Relaxed point defects in Al2SbAs (I-42d)

Each is one defect in a periodic cell, named by the atoms that it adds and removes. Nearby atoms may have rearranged, and its site needn't be the most stable one. Unless it was free, the lattice is the bulk crystal's, which may come from another functional.

Ge in place of one As atom (Al48As23GeSb24, charge -1), relaxed in r2SCAN+rVV10:
96
Lattice="-8.8713 -8.8713 -5.8919 8.8713 -8.8713 -5.8919 5.9142 -5.9142 11.7837" pbc="T T T"
Sb -0.002 -17.735 -11.773
Al 1.637 -16.26 -10.295
Sb -0.018 -14.784 -8.838
Al 1.479 -13.167 -7.364
Al -4.442 -13.144 -7.358
Al 1.462 -19.027 -7.345
Sb 2.965 -14.779 -5.873
As -0.003 -11.84 -5.892
As 5.928 -11.817 -5.892
Sb 2.945 -8.884 -5.888
Al 4.577 -19.222 -4.417
Al 1.287 -16.278 -4.44
Al -1.324 -13.324 -4.418
Al 4.603 -13.299 -4.428
Al 1.318 -10.368 -4.415
Al -4.589 -10.348 -4.426
Al 7.239 -10.347 -4.402
Al -1.321 -7.395 -4.418
Al 4.587 -7.398 -4.43
As -5.901 -8.881 -2.959
As 5.902 -8.859 -2.958
Sb 2.959 -17.726 -2.945
As 0.009 -14.774 -2.932
As 5.916 -14.778 -2.945
Sb -2.959 -11.835 -2.947
Sb 2.962 -11.833 -2.937
Sb 8.889 -11.83 -2.946
As -0.001 -8.879 -2.947
Sb -2.962 -5.918 -2.945
Sb 2.956 -5.913 -2.948
Al 4.435 -22.018 -1.47
Al -1.477 -16.111 -1.489
Al 4.439 -16.107 -1.475
Al 1.471 -13.459 -1.465
Al 7.391 -13.448 -1.474
Al -1.487 -10.193 -1.472
Al 4.451 -10.193 -1.475
Al 1.482 -7.557 -1.477
Al 7.408 -7.585 -1.453
Al -4.453 -7.55 -1.471
Al -1.48 -4.28 -1.474
Sb 5.924 -17.732 0.002
As 2.947 -14.793 -0.001
As 8.873 -14.774 0.001
Sb -5.909 -11.831 -0.015
Sb 0 -11.817 0.011
Sb 5.908 -11.833 0.019
As -2.966 -8.872 0
As 2.965 -8.87 -0.002
Ge 8.87 -8.871 0.001
Sb -0.001 -5.924 -0.005
Sb 5.909 -5.91 -0.017
As 2.946 -2.951 -0.002
Al 4.285 -19.219 1.465
Al 1.631 -16.273 1.47
Al 7.562 -16.259 1.474
Al -1.64 -13.306 1.473
Al 4.268 -13.312 1.462
Al 10.193 -13.289 1.473
Al 1.641 -10.34 1.477
Al 7.584 -10.335 1.453
Al -1.645 -7.392 1.472
Al 4.292 -7.391 1.473
Al 1.63 -4.441 1.471
As 2.955 -17.747 2.943
Sb -0.003 -14.788 2.946
Sb 5.911 -14.787 2.941
Sb 11.826 -14.781 2.946
As -2.958 -11.826 2.947
As 2.957 -11.829 2.948
Sb -0.001 -8.865 2.948
Sb 5.911 -8.888 2.946
As 2.961 -5.916 2.944
As 8.869 -17.743 2.954
As 8.86 -11.84 2.96
Al 4.442 -16.43 4.412
Al 10.352 -16.423 4.421
Al 7.392 -13.158 4.422
Al 1.478 -13.149 4.419
Al -1.478 -10.506 4.42
Al 4.43 -10.499 4.423
Al 10.353 -10.508 4.402
Al 1.478 -7.226 4.421
Al 4.438 -4.6 4.429
Sb 2.965 -14.79 5.884
As -0.002 -11.83 5.893
As 5.909 -11.831 5.891
As 11.824 -11.825 5.889
Sb 2.948 -8.87 5.901
Sb 8.869 -8.877 5.885
As 5.923 -5.925 5.891
Al 7.233 -10.351 7.361
Al 1.313 -10.35 7.37
Al 4.592 -7.39 7.366
As 5.914 -8.872 8.838
Al 7.382 -7.543 10.316

Ge in place of one As atom (Al48As23GeSb24, charge +1), loosely relaxed in r2SCAN+rVV10:
96
Lattice="-8.8713 -8.8713 -5.8919 8.8713 -8.8713 -5.8919 5.9142 -5.9142 11.7837" pbc="T T T"
Al 1.649 -16.261 -10.327
Sb 0.034 -14.772 -8.841
Al 1.467 -19.036 -7.385
Al 1.48 -13.108 -7.361
Al -4.443 -13.154 -7.348
Sb 2.945 -14.768 -5.889
As 0.001 -11.836 -5.863
As 5.919 -11.814 -5.908
Sb -2.955 -8.878 -5.886
Sb 2.962 -8.901 -5.854
Al 4.569 -19.216 -4.447
Al 1.254 -16.157 -4.407
Al -1.335 -13.297 -4.387
Al 4.598 -13.271 -4.424
Al -4.592 -10.358 -4.426
Al 1.315 -10.363 -4.38
Al 7.241 -10.351 -4.419
Al -1.334 -7.405 -4.395
Al 4.609 -7.4 -4.392
Sb 2.914 -17.759 -2.969
As 5.899 -14.778 -2.964
Sb 8.882 -11.854 -2.961
As -5.906 -8.877 -2.972
As -0.016 -14.749 -2.878
Sb -2.977 -11.828 -2.927
Sb 2.962 -11.838 -2.917
As -0.008 -8.881 -2.927
As 5.953 -8.887 -2.911
Sb -2.978 -5.915 -2.937
Sb 2.969 -5.936 -2.923
Al 4.427 -22.016 -1.472
Al 4.41 -16.07 -1.49
Al 7.384 -13.457 -1.469
Al -1.488 -10.198 -1.461
Al -4.457 -7.552 -1.473
Al 1.475 -7.57 -1.461
Al 7.442 -7.51 -1.451
Al -1.482 -4.283 -1.481
Al -1.488 -16.12 -1.448
Al 1.475 -13.44 -1.417
Al 4.451 -10.188 -1.441
Sb 5.883 -17.75 -0.024
As 2.952 -14.801 0.025
As 8.862 -14.788 -0.009
Sb -0.009 -11.81 0.041
Sb 5.903 -11.847 0.021
As -2.971 -8.866 -0.002
As 2.959 -8.879 0.017
Sb -0.006 -5.922 -0.008
Sb 5.925 -5.931 0.027
As 2.952 -2.964 0.009
Ge 8.938 -8.942 0.065
Al 4.261 -19.206 1.48
Al 1.626 -16.277 1.5
Al 7.538 -16.247 1.462
Al -1.65 -13.315 1.481
Al 4.279 -13.315 1.506
Al 10.165 -13.307 1.477
Al 7.564 -10.357 1.517
Al 1.643 -10.346 1.503
Al -1.641 -7.394 1.466
Al 4.288 -7.416 1.495
Al 1.643 -4.461 1.467
As 8.857 -17.729 2.928
Sb 11.828 -14.777 2.943
As -2.983 -11.828 2.94
As 2.961 -5.929 2.945
As 2.962 -17.757 2.976
Sb -0.008 -14.788 2.96
Sb 5.916 -14.808 2.969
As 8.844 -11.881 2.987
As 2.96 -11.833 2.967
Sb -0.008 -8.86 2.953
Sb 5.907 -8.903 2.987
Al 4.439 -16.432 4.447
Al 10.343 -16.41 4.408
Al 1.479 -13.154 4.427
Al -1.487 -10.508 4.403
Al 10.324 -10.523 4.43
Al 1.481 -7.236 4.422
Al 4.431 -4.62 4.424
Al 7.386 -13.174 4.476
Al 4.426 -10.519 4.457
As -0.005 -11.821 5.88
As 5.908 -11.847 5.927
As 11.835 -11.839 5.91
Sb 2.946 -8.87 5.907
Sb 8.871 -8.891 5.916
As 5.91 -5.924 5.905
Sb 2.935 -2.987 5.878
Al 7.231 -10.364 7.387
Al 1.31 -10.349 7.363
Al 4.591 -7.399 7.372
As 5.915 -8.875 8.845
Al 7.389 -7.562 10.318
Sb 5.912 -5.911 11.78

Ge in place of one As atom (Al48As23GeSb24, atomic moments summing to 0.5 μB), loosely relaxed in r2SCAN+rVV10:
96
Lattice="-8.8713 -8.8713 -5.8919 8.8713 -8.8713 -5.8919 5.9142 -5.9142 11.7837" pbc="T T T"
Sb -0.001 -17.739 -11.777
Al 1.648 -16.261 -10.316
Sb 0.015 -14.772 -8.846
Al 1.46 -19.039 -7.381
Al -4.439 -13.152 -7.352
Al 1.483 -13.137 -7.36
Sb 2.951 -14.776 -5.88
As -0.002 -11.838 -5.88
As 5.92 -11.819 -5.902
Sb -2.952 -8.873 -5.893
Sb 2.953 -8.893 -5.866
Al 4.571 -19.219 -4.432
Al 1.26 -16.202 -4.413
Al -1.332 -13.307 -4.403
Al 4.598 -13.287 -4.424
Al -4.588 -10.353 -4.428
Al 1.315 -10.368 -4.399
Al 7.239 -10.354 -4.414
Al -1.325 -7.401 -4.406
Al 4.602 -7.4 -4.407
Sb 2.927 -17.744 -2.961
As 5.907 -14.781 -2.955
Sb 8.884 -11.852 -2.959
As -5.903 -8.879 -2.968
As -0.012 -14.751 -2.898
Sb -2.97 -11.83 -2.932
Sb 2.962 -11.833 -2.926
As -0.003 -8.882 -2.937
As 5.94 -8.872 -2.929
Sb -2.972 -5.921 -2.943
Sb 2.963 -5.924 -2.936
Al 4.432 -22.02 -1.471
Al -1.488 -16.115 -1.468
Al 4.42 -16.089 -1.484
Al 7.385 -13.454 -1.469
Al -1.486 -10.196 -1.465
Al 4.454 -10.189 -1.456
Al -4.456 -7.553 -1.47
Al 1.478 -7.563 -1.471
Al 7.437 -7.531 -1.456
Al -1.483 -4.284 -1.48
Al 1.473 -13.446 -1.437
Sb 5.902 -17.742 -0.014
As 2.949 -14.796 0.015
As 8.868 -14.777 -0.002
Sb -0.005 -11.814 0.029
Sb 5.91 -11.836 0.023
As -2.968 -8.87 0
As 2.961 -8.874 0.005
Ge 8.906 -8.915 0.037
Sb -0.003 -5.924 -0.008
Sb 5.921 -5.923 0.006
As 2.95 -2.958 0.003
Al 4.273 -19.212 1.47
Al 1.63 -16.276 1.487
Al 7.548 -16.253 1.466
Al -1.646 -13.31 1.478
Al 4.275 -13.312 1.483
Al 10.181 -13.297 1.477
Al 7.577 -10.351 1.501
Al 1.641 -10.341 1.488
Al -1.641 -7.395 1.468
Al 4.289 -7.403 1.482
Al 1.638 -4.455 1.464
As 8.861 -17.734 2.94
Sb 11.825 -14.78 2.948
As -2.972 -11.825 2.944
As 2.961 -5.922 2.946
As 2.961 -17.752 2.961
Sb -0.006 -14.788 2.952
Sb 5.916 -14.795 2.955
As 8.854 -11.864 2.981
As 2.961 -11.828 2.955
Sb -0.003 -8.861 2.952
Sb 5.904 -8.892 2.966
Al 4.441 -16.428 4.428
Al 10.344 -16.417 4.415
Al 1.481 -13.152 4.418
Al -1.48 -10.508 4.41
Al 4.427 -10.505 4.441
Al 10.337 -10.516 4.422
Al 1.479 -7.23 4.424
Al 4.431 -4.607 4.428
Al 7.389 -13.166 4.452
As 0.001 -11.826 5.883
As 5.907 -11.837 5.91
As 11.829 -11.833 5.899
Sb 2.946 -8.868 5.91
Sb 8.869 -8.879 5.902
As 5.913 -5.921 5.899
Sb 2.944 -2.97 5.877
Al 7.233 -10.356 7.373
Al 1.31 -10.35 7.368
Al 4.592 -7.392 7.372
As 5.913 -8.874 8.841
Al 7.386 -7.553 10.315

Mg in place of one Al atom (Al47As24MgSb24, charge -1), relaxed in r2SCAN+rVV10:
96
Lattice="-8.8713 -8.8713 -5.8919 8.8713 -8.8713 -5.8919 5.9142 -5.9142 11.7837" pbc="T T T"
Mg 1.705 -16.262 -10.311
Sb -0.037 -14.755 -8.818
Al -4.437 -13.137 -7.361
Al 1.449 -13.149 -7.372
Al 1.507 -19.084 -7.345
Sb 2.95 -14.796 -5.91
As 5.895 -11.856 -5.891
As -5.909 -11.814 -5.889
As 0.005 -11.812 -5.878
Sb -2.968 -8.865 -5.889
Sb 2.962 -8.87 -5.886
Sb 8.838 -8.904 -5.909
Al 4.606 -19.231 -4.411
Al 1.328 -16.276 -4.431
Al -1.303 -13.317 -4.419
Al 4.575 -13.327 -4.427
Al -4.581 -10.36 -4.386
Al 7.226 -10.358 -4.45
Al 1.319 -10.338 -4.409
Al -1.331 -7.391 -4.418
Al 4.61 -7.391 -4.422
Sb 8.873 -11.817 -2.95
Sb 2.966 -5.911 -2.953
Sb 2.961 -17.749 -2.948
As 0.019 -14.796 -2.948
As 5.913 -14.786 -2.949
Sb -2.929 -11.848 -2.942
Sb 2.963 -11.824 -2.946
As -5.854 -8.944 -2.87
As 0.002 -8.859 -2.938
As 5.926 -8.873 -2.949
Sb -2.975 -5.919 -2.947
Al 4.439 -22.045 -1.47
Al -1.471 -16.102 -1.475
Al 4.445 -16.117 -1.472
Al 1.487 -13.464 -1.475
Al 7.402 -13.463 -1.492
Al -1.471 -10.193 -1.468
Al 4.447 -10.183 -1.479
Al -4.421 -7.589 -1.457
Al 1.482 -7.536 -1.472
Al 7.393 -7.526 -1.475
Al -1.487 -4.274 -1.493
As 2.967 -20.695 -0.003
Sb 5.914 -17.758 -0.001
Sb 0.007 -17.742 -0.004
As -2.939 -14.772 -0.001
As 2.963 -14.789 -0.005
As 8.858 -14.791 -0.003
Sb 11.829 -11.855 0.034
Sb 0.014 -11.827 0.002
Sb 5.931 -11.827 -0.012
As -2.931 -8.874 0.025
As 2.964 -8.862 -0.005
As 8.873 -8.874 -0.01
Sb 0.006 -5.889 -0.008
Sb 5.903 -5.912 0.012
Al 4.268 -19.214 1.501
Al 7.55 -16.281 1.47
Al 1.622 -16.243 1.48
Al -1.627 -13.296 1.482
Al 4.299 -13.309 1.454
Al 10.181 -13.33 1.481
Al 1.65 -10.343 1.467
Al 7.558 -10.343 1.468
Al -1.618 -7.374 1.467
Al 4.272 -7.382 1.482
Al 1.643 -4.419 1.474
As 8.874 -17.754 2.943
As 2.941 -17.716 2.946
Sb 5.918 -14.793 2.941
Sb 11.818 -14.796 2.946
As 2.99 -11.826 2.917
As 8.87 -11.83 2.944
Sb 5.918 -8.867 2.944
Sb 0.015 -8.845 2.925
Sb -0.005 -14.775 2.962
As -2.951 -11.829 2.958
As 2.953 -5.906 2.954
Al 4.43 -16.415 4.428
Al 10.346 -16.436 4.419
Al 7.394 -13.156 4.415
Al 1.497 -13.112 4.401
Al -1.446 -10.49 4.399
Al 4.441 -10.505 4.416
Al 10.357 -10.515 4.418
Al 1.484 -7.232 4.427
Al 4.441 -4.59 4.423
As 0.066 -11.756 5.814
As 5.914 -11.838 5.886
Sb 2.988 -8.849 5.897
Al 1.331 -10.337 7.331
Al 7.236 -10.357 7.351
Al 4.614 -7.377 7.365
As 5.923 -8.881 8.82
Al 7.366 -7.549 10.316

Si in place of one As atom (Al48As23Sb24Si, charge -1), relaxed in r2SCAN+rVV10:
96
Lattice="-8.8713 -8.8713 -5.8919 8.8713 -8.8713 -5.8919 5.9142 -5.9142 11.7837" pbc="T T T"
Sb -0.003 -17.734 -11.779
Al 1.634 -16.261 -10.292
Sb -0.016 -14.789 -8.83
Al 1.477 -13.167 -7.362
Al -4.439 -13.143 -7.356
Al 1.451 -19.016 -7.332
Si 0 -17.741 -5.891
Sb 2.961 -14.781 -5.878
As -0.002 -11.841 -5.886
As 5.924 -11.818 -5.885
Sb 2.945 -8.881 -5.894
Al 1.279 -16.287 -4.454
Al 4.569 -19.223 -4.416
Al -1.323 -13.331 -4.418
Al 4.597 -13.306 -4.427
Al 1.324 -10.364 -4.415
Al -4.589 -10.343 -4.423
Al 7.239 -10.345 -4.399
Al -1.325 -7.396 -4.416
Al 4.589 -7.402 -4.431
As -5.908 -8.882 -2.953
As 5.906 -8.856 -2.952
Sb 2.961 -5.912 -2.951
Sb 2.952 -17.722 -2.945
As 0.014 -14.782 -2.936
As 5.917 -14.776 -2.941
Sb -2.958 -11.835 -2.95
Sb 2.964 -11.832 -2.934
Sb 8.89 -11.823 -2.942
As -0.001 -8.88 -2.947
Sb -2.959 -5.916 -2.939
Al 4.429 -22.014 -1.468
Al -1.481 -16.106 -1.49
Al 4.434 -16.105 -1.478
Al 1.478 -13.466 -1.469
Al 7.396 -13.446 -1.473
Al -1.489 -10.191 -1.471
Al 4.452 -10.192 -1.472
Al -4.453 -7.551 -1.469
Al 1.486 -7.559 -1.478
Al -1.482 -4.275 -1.47
Al 7.42 -7.596 -1.442
As 2.952 -20.691 0.005
Sb 5.921 -17.731 -0.004
As 2.951 -14.792 0.003
As 8.87 -14.773 0.008
Sb -5.909 -11.831 -0.025
Sb 0.007 -11.819 0.002
Sb 5.914 -11.832 0.016
As -2.968 -8.873 0.005
As 2.969 -8.868 0.003
Sb 0.002 -5.926 -0.01
Sb 5.911 -5.913 -0.025
As 2.949 -2.952 0.004
Al 7.595 -10.326 1.438
Al 4.294 -19.22 1.472
Al 1.629 -16.273 1.467
Al 7.556 -16.263 1.476
Al -1.637 -13.302 1.471
Al 4.274 -13.305 1.461
Al 10.197 -13.284 1.472
Al 1.643 -10.343 1.477
Al -1.645 -7.389 1.473
Al 4.3 -7.389 1.476
Al 1.626 -4.438 1.474
As 2.954 -17.748 2.941
Sb -0.002 -14.788 2.949
Sb 5.911 -14.781 2.942
Sb 11.825 -14.781 2.946
As -2.962 -11.827 2.944
Sb 5.921 -8.89 2.943
As 2.96 -5.915 2.941
As 8.868 -17.744 2.956
As 2.958 -11.831 2.95
As 8.856 -11.836 2.954
Sb 0.001 -8.863 2.95
Al 4.449 -16.436 4.409
Al 10.354 -16.425 4.422
Al 7.391 -13.152 4.421
Al 1.475 -13.147 4.423
Al -1.481 -10.508 4.418
Al 4.437 -10.499 4.417
Al 10.357 -10.514 4.396
Al 1.477 -7.221 4.424
Al 4.438 -4.602 4.426
Sb 2.97 -14.794 5.875
As -0.006 -11.828 5.896
As 5.907 -11.831 5.894
Sb 2.947 -8.876 5.895
Sb 8.872 -8.879 5.875
As 5.921 -5.923 5.896
Al 1.314 -10.35 7.373
Al 7.236 -10.348 7.359
Al 4.587 -7.392 7.365
As 5.913 -8.872 8.836
Al 7.384 -7.547 10.317

Si in place of one As atom (Al48As23Sb24Si, charge +1), relaxed in r2SCAN+rVV10:
96
Lattice="-8.8713 -8.8713 -5.8919 8.8713 -8.8713 -5.8919 5.9142 -5.9142 11.7837" pbc="T T T"
Al 1.645 -16.265 -10.308
Sb 0.018 -14.787 -8.824
Al 1.478 -13.118 -7.361
Al 1.475 -19.026 -7.346
Al -4.45 -13.148 -7.346
Sb 2.951 -14.776 -5.887
As -0.001 -11.838 -5.867
As 5.923 -11.815 -5.899
Sb -2.951 -8.879 -5.882
Sb 2.954 -8.895 -5.866
Sb 8.87 -8.87 -5.886
Al 4.582 -19.221 -4.436
Al 1.262 -16.202 -4.432
Al -1.333 -13.303 -4.391
Al 4.6 -13.276 -4.422
Al -4.587 -10.358 -4.417
Al 1.313 -10.36 -4.388
Al 7.239 -10.349 -4.404
Al -1.328 -7.405 -4.396
Al 4.597 -7.399 -4.397
Sb 2.929 -17.761 -2.963
As 5.902 -14.779 -2.957
As -5.902 -8.882 -2.958
As -0.007 -14.769 -2.902
Sb -2.968 -11.83 -2.923
Sb 2.957 -11.84 -2.927
Sb 8.887 -11.842 -2.945
As -0.004 -8.878 -2.926
As 5.932 -8.88 -2.918
Sb -2.968 -5.912 -2.936
Sb 2.964 -5.931 -2.924
Al 4.429 -22.018 -1.467
Al -1.484 -16.116 -1.458
Al 4.416 -16.077 -1.484
Al 7.388 -13.454 -1.464
Al -1.483 -10.196 -1.458
Al -4.446 -7.551 -1.473
Al 1.474 -7.565 -1.457
Al -1.477 -4.281 -1.474
Al 1.473 -13.45 -1.433
Al 4.441 -10.188 -1.447
Al 7.422 -7.541 -1.424
Sb 5.888 -17.755 -0.011
As 2.948 -14.804 0.018
As 8.864 -14.789 -0.004
Sb -0.005 -11.819 0.032
Sb 5.895 -11.844 0.018
As -2.964 -8.866 0.003
As 2.957 -8.878 0.02
Si 8.915 -8.919 0.033
Sb -0.003 -5.917 0.002
Sb 5.912 -5.923 0.024
As 2.951 -2.959 0.015
Al 4.259 -19.212 1.488
Al 1.626 -16.276 1.496
Al 7.544 -16.25 1.468
Al -1.642 -13.316 1.484
Al 4.273 -13.316 1.5
Al 10.172 -13.308 1.482
Al 1.64 -10.351 1.5
Al 7.572 -10.337 1.48
Al -1.637 -7.393 1.474
Al 4.28 -7.408 1.497
Al 1.644 -4.451 1.48
As 8.861 -17.734 2.937
Sb 11.83 -14.782 2.948
As -2.973 -11.834 2.948
As 2.957 -17.756 2.975
Sb -0.003 -14.789 2.964
Sb 5.912 -14.807 2.962
As 8.842 -11.866 2.968
As 2.958 -11.835 2.967
Sb -0.005 -8.865 2.957
Sb 5.913 -8.901 2.973
As 2.961 -5.924 2.956
Al 4.439 -16.432 4.444
Al 10.347 -16.415 4.416
Al 1.479 -13.155 4.435
Al -1.482 -10.512 4.413
Al 4.429 -10.517 4.448
Al 10.326 -10.522 4.424
Al 1.481 -7.237 4.426
Al 4.441 -4.619 4.432
Al 7.386 -13.165 4.458
As -0.003 -11.824 5.895
As 5.909 -11.844 5.919
As 11.831 -11.84 5.909
Sb 2.953 -8.87 5.906
Sb 8.87 -8.892 5.912
As 5.92 -5.927 5.907
Sb 2.945 -2.988 5.885
Al 7.227 -10.36 7.384
Al 1.316 -10.349 7.368
Al 4.596 -7.399 7.374
As 5.917 -8.873 8.849
Al 7.389 -7.559 10.323

Si in place of one As atom (Al48As23Sb24Si, atomic moments summing to 0.5 μB), relaxed in r2SCAN+rVV10:
96
Lattice="-8.8713 -8.8713 -5.8919 8.8713 -8.8713 -5.8919 5.9142 -5.9142 11.7837" pbc="T T T"
Sb -0.001 -17.738 -11.774
Al 1.644 -16.261 -10.305
Sb 0.004 -14.782 -8.833
Al -4.445 -13.148 -7.35
Al 1.48 -13.14 -7.362
Al 1.468 -19.023 -7.349
Sb 2.952 -14.779 -5.879
As -0.002 -11.838 -5.88
As 5.922 -11.818 -5.896
Sb -2.951 -8.874 -5.89
Sb 2.95 -8.887 -5.872
Al 4.578 -19.223 -4.428
Al 1.262 -16.231 -4.436
Al -1.332 -13.308 -4.404
Al 4.599 -13.287 -4.422
Al -4.587 -10.353 -4.423
Al 1.314 -10.363 -4.402
Al 7.239 -10.35 -4.404
Al -1.324 -7.4 -4.406
Al 4.597 -7.398 -4.408
Sb 2.933 -17.748 -2.961
As 5.907 -14.78 -2.951
As -5.902 -8.881 -2.961
As -0.006 -14.767 -2.915
Sb -2.965 -11.831 -2.932
Sb 2.959 -11.834 -2.931
Sb 8.887 -11.838 -2.945
As -0.002 -8.879 -2.935
As 5.929 -8.868 -2.929
Sb -2.967 -5.918 -2.942
Sb 2.959 -5.92 -2.937
Al 4.432 -22.02 -1.469
Al -1.485 -16.114 -1.473
Al 4.422 -16.091 -1.482
Al 7.387 -13.449 -1.467
Al -1.485 -10.194 -1.464
Al 4.449 -10.188 -1.459
Al -4.452 -7.551 -1.471
Al 1.477 -7.558 -1.467
Al -1.48 -4.282 -1.475
Al 1.472 -13.453 -1.448
Al 7.428 -7.552 -1.429
Sb 5.9 -17.746 -0.007
As 2.948 -14.797 0.011
As 8.867 -14.779 -0.001
Sb -0.003 -11.818 0.023
Sb 5.904 -11.834 0.023
As -2.967 -8.869 0.002
As 2.959 -8.874 0.007
Si 8.898 -8.908 0.02
Sb -0.002 -5.918 0.001
Sb 5.913 -5.916 0.005
As 2.948 -2.955 0.006
Al 4.27 -19.217 1.477
Al 1.629 -16.274 1.486
Al 7.549 -16.252 1.468
Al -1.644 -13.311 1.477
Al 4.273 -13.311 1.483
Al 10.181 -13.297 1.479
Al 1.64 -10.344 1.487
Al 7.583 -10.33 1.473
Al -1.641 -7.394 1.472
Al 4.285 -7.397 1.483
Al 1.638 -4.446 1.476
As 8.862 -17.735 2.943
Sb 11.825 -14.781 2.949
As -2.967 -11.829 2.948
As 2.957 -17.752 2.962
Sb -0.005 -14.788 2.954
Sb 5.912 -14.796 2.953
As 8.85 -11.854 2.968
As 2.957 -11.83 2.957
Sb -0.004 -8.864 2.953
Sb 5.908 -8.892 2.957
As 2.96 -5.92 2.951
Al 4.439 -16.428 4.429
Al 10.346 -16.417 4.42
Al 1.479 -13.152 4.423
Al 7.387 -13.159 4.443
Al -1.48 -10.509 4.416
Al 4.429 -10.504 4.435
Al 10.335 -10.516 4.418
Al 1.479 -7.231 4.425
Al 4.435 -4.606 4.431
As -0.001 -11.828 5.891
As 5.906 -11.836 5.907
As 11.827 -11.833 5.899
Sb 2.949 -8.869 5.908
Sb 8.868 -8.88 5.902
As 5.918 -5.924 5.898
Sb 2.948 -2.972 5.88
Al 7.23 -10.354 7.372
Al 1.312 -10.349 7.37
Al 4.593 -7.392 7.372
As 5.913 -8.873 8.843
Al 7.385 -7.552 10.318

Tl in place of one Al atom (Al23As12Sb12Tl), loosely relaxed in r2SCAN+rVV10:
48
Lattice="2.9571 -8.8713 -5.8919 2.9571 8.8713 -5.8919 8.8713 -2.9571 5.8919" pbc="T T T"
Sb 5.912 -2.93 -8.879
As 8.941 -0.095 -8.741
Sb 5.82 3.023 -8.739
Al 4.432 -4.562 -7.415
Al 7.389 -1.356 -7.339
Al 4.406 1.296 -7.338
As 5.997 -5.81 -6.011
Sb 8.892 -2.971 -5.876
As 5.911 -0.015 -5.893
As 11.844 -0.012 -5.879
As 5.894 5.918 -5.9
Tl 4.542 -7.395 -4.447
Al 13.107 -4.452 -4.445
Al 7.248 -4.431 -4.416
Al 4.583 -1.482 -4.419
Al 10.517 -1.482 -4.417
Al 7.245 1.472 -4.439
Al 4.584 4.43 -4.432
Sb 8.861 -5.934 -2.951
As 5.906 -2.964 -2.955
Sb 2.941 -0.002 -2.951
Sb 8.866 -0.013 -2.957
As 11.805 2.941 -2.974
As 5.927 2.952 -2.984
As 11.822 -2.971 -2.948
Al 10.307 -10.182 -1.519
Al 7.415 -7.567 -1.45
Al 4.438 -4.26 -1.457
Al 10.339 -4.29 -1.479
Al 1.467 -1.666 -1.509
Al 7.378 -1.639 -1.477
Al 4.452 1.641 -1.514
Al 10.338 1.625 -1.482
Al 7.386 4.269 -1.487
Sb 11.717 5.837 -0.123
Sb 5.919 -5.922 -0.021
Sb 11.829 -5.922 -0.009
As 8.858 -2.966 -0.014
Sb 5.882 -0.011 -0.012
Sb 11.802 -0.01 0.009
As 8.84 2.926 -0.016
Al 10.181 -7.386 1.468
Al 7.542 -4.442 1.461
Al 4.261 -1.495 1.47
Al 10.165 -1.487 1.473
Al 7.524 1.458 1.456
Sb 5.896 -2.972 2.911
As 8.854 0.001 2.934

Tl in place of one Al atom (Al23As12Sb12Tl, charge -2), relaxed in r2SCAN+rVV10:
48
Lattice="2.9571 -8.8713 -5.8919 2.9571 8.8713 -5.8919 8.8713 -2.9571 5.8919" pbc="T T T"
Sb 5.858 -2.913 -8.93
As 8.935 -0.262 -8.708
Sb 5.587 3.036 -8.696
Al 4.406 -4.589 -7.525
Al 7.372 -1.448 -7.324
Al 4.332 1.255 -7.308
As 6.052 -5.772 -6.264
As 5.898 -0.05 -5.907
As 11.843 -0.033 -5.852
As 5.865 5.927 -5.899
Sb 8.89 -3.018 -5.839
Sb 3.116 -8.662 -5.748
Al 13.206 -4.322 -4.555
Al 7.203 -4.522 -4.479
Al 4.553 -1.528 -4.452
Al 7.274 1.451 -4.491
Al 10.515 -1.5 -4.405
Al 4.566 4.429 -4.428
Tl 5.253 -6.63 -3.702
Sb 8.849 -6.008 -2.985
As 5.865 -3.018 -2.991
As 11.802 -3.019 -2.959
Sb 2.913 -0.063 -2.988
Sb 8.853 -0.03 -2.957
As 5.975 2.938 -3.048
Al 4.455 1.627 -1.639
Al 7.41 -7.699 -1.481
Al 10.314 -4.351 -1.516
Al 4.315 -4.298 -1.496
Al 7.334 -1.675 -1.51
Al 10.341 1.618 -1.491
Al 7.392 4.268 -1.512
Al 10.373 -10.258 -1.42
Al 1.372 -1.564 -1.402
Sb 5.902 -5.954 -0.105
As 8.835 -3 -0.057
Sb 5.858 -0.01 -0.059
Sb 11.805 -5.98 -0.043
Sb 11.756 -0.042 0.047
As 8.879 2.966 -0.035
Al 7.49 -4.456 1.432
Al 7.537 1.458 1.403
Al 10.113 -7.352 1.487
Al 4.259 -1.518 1.466
Al 10.116 -1.524 1.483
As 8.815 -5.868 2.935
Sb 5.92 -2.962 2.916
As 8.781 -0.036 2.903

Tl in place of one Al atom (Al23As12Sb12Tl, charge -1, atomic moments summing to 0.3 μB), loosely relaxed in r2SCAN+rVV10:
48
Lattice="2.9571 -8.8713 -5.8919 2.9571 8.8713 -5.8919 8.8713 -2.9571 5.8919" pbc="T T T"
Sb 5.902 -2.914 -8.889
As 8.978 -0.164 -8.709
Sb 5.754 3.056 -8.714
Al 4.436 -4.557 -7.433
Al 7.4 -1.38 -7.326
Al 4.391 1.3 -7.327
As 6.028 -5.772 -6.067
Sb 8.898 -2.972 -5.853
As 5.914 -0.018 -5.897
As 11.856 -0.016 -5.871
As 5.883 5.918 -5.9
Al 13.112 -4.431 -4.469
Al 7.261 1.478 -4.455
Tl 4.59 -7.357 -4.391
Al 7.251 -4.437 -4.418
Al 4.579 -1.489 -4.425
Al 10.527 -1.473 -4.404
Al 4.582 4.435 -4.418
As 5.898 -2.973 -2.958
As 11.825 -2.973 -2.952
Sb 2.946 -0.013 -2.953
Sb 8.865 -0.009 -2.954
As 11.8 2.948 -2.98
As 5.943 2.953 -2.994
Sb 8.855 -5.953 -2.946
Al 10.306 -10.192 -1.518
Al 4.414 -4.262 -1.459
Al 10.335 -4.288 -1.487
Al 1.454 -1.661 -1.504
Al 7.376 -1.645 -1.481
Al 10.346 1.625 -1.478
Al 4.454 1.654 -1.532
Al 7.387 4.279 -1.484
Al 7.42 -7.601 -1.443
Sb 11.722 5.849 -0.129
Sb 5.932 -5.915 -0.043
Sb 11.821 -5.926 -0.018
As 8.864 -2.96 -0.02
Sb 5.866 -0.019 -0.022
Sb 11.797 -0.013 0.026
As 8.835 2.925 -0.019
Al 7.512 1.45 1.446
Al 10.169 -7.383 1.475
Al 7.548 -4.431 1.464
Al 4.253 -1.518 1.474
Al 10.163 -1.485 1.491
Sb 5.897 -2.975 2.901
As 8.836 0.006 2.932
